Relaxed surfaces of MnAl (Pmma)

Miller indices refer to the conventional cell with roughly a = 4.4 Å, b = 2.8 Å, c = 4.6 Å. A slab's termination, or an adsorbate's site, needn't be the most stable one. Unless it was free, the lattice is the bulk crystal's, which may come from another functional.

A (111) slab (20 Al and 20 Mn atoms), relaxed in r2SCAN:
40
Lattice="5.2025 0 0 -2.1073 10.2612 0 0 0 22.9505" pbc="T T F"
Mn 0.528 4.133 7.021
Mn 2.075 9.264 7.021
Al -0.128 1.572 7.111
Al 1.42 6.702 7.111
Mn 2.445 2.066 7.322
Mn -1.21 7.197 7.322
Al 3.142 4.628 7.352
Al -0.513 9.759 7.352
Al 3.525 0.499 9.198
Mn 4.259 3.069 9.245
Al -0.129 5.629 9.198
Mn 0.605 8.2 9.245
Mn 0.945 0.952 9.544
Al 1.666 3.532 9.453
Mn 2.493 6.083 9.544
Al 3.214 8.662 9.453
Mn 2.745 1.975 11.359
Al 3.513 4.519 11.367
Mn -0.91 7.106 11.359
Al -0.142 9.649 11.367
Al 0.142 2.435 11.584
Mn 0.91 4.978 11.591
Al 1.689 7.566 11.584
Mn 2.458 10.109 11.591
Mn 1.162 0.871 13.407
Mn 2.71 6.001 13.407
Al 1.989 3.422 13.498
Al -1.666 8.553 13.498
Mn -0.605 3.885 13.706
Mn 0.943 9.015 13.706
Al 3.784 1.324 13.753
Al 0.129 6.455 13.753
Al 0.513 2.325 15.598
Mn 1.21 4.887 15.628
Al 2.06 7.456 15.598
Mn 2.758 10.018 15.628
Al 2.235 0.251 15.839
Al 3.783 5.382 15.839
Mn 3.127 2.821 15.929
Mn -0.528 7.951 15.929
